Relaxed crystal structures

TbPtP (P-6m2), relaxed in r2SCAN:
{"group": "P-6m2", "cell": {"a": 4.109, "c": 3.914}, "sites": [["Tb", "1a", 0, 0, 0], ["Pt", "1d", "1/3", "2/3", 0.5], ["P", "1f", "2/3", "1/3", 0.5]]}

AcPtP (I41md), relaxed in r2SCAN:
{"group": "I4_1md", "cell": {"a": 4.302, "c": 14.772}, "sites": [["Ac", "4a", 0, 0, 0], ["Pt", "4a", 0, 0, 0.5871], ["P", "4a", 0, 0, 0.4155]]}

SrPtP (P213), relaxed in r2SCAN:
{"group": "P2_13", "cell": {"a": 6.394}, "sites": [["Sr", "4a", 0.1033, 0.1033, 0.1033], ["Pt", "4a", 0.4078, 0.4078, 0.4078], ["P", "4a", 0.8241, 0.8241, 0.8241]]}

AcPtP (P213), relaxed in r2SCAN:
{"group": "P2_13", "cell": {"a": 6.507}, "sites": [["Ac", "4a", 0.0897, 0.0897, 0.0897], ["Pt", "4a", 0.4076, 0.4076, 0.4076], ["P", "4a", 0.8154, 0.8154, 0.8154]]}

SrPtP (I41md), relaxed in r2SCAN:
{"group": "I4_1md", "cell": {"a": 4.231, "c": 14.34}, "sites": [["Sr", "4a", 0, 0, 0], ["Pt", "4a", 0, 0, 0.5848], ["P", "4a", 0, 0, 0.4178]]}
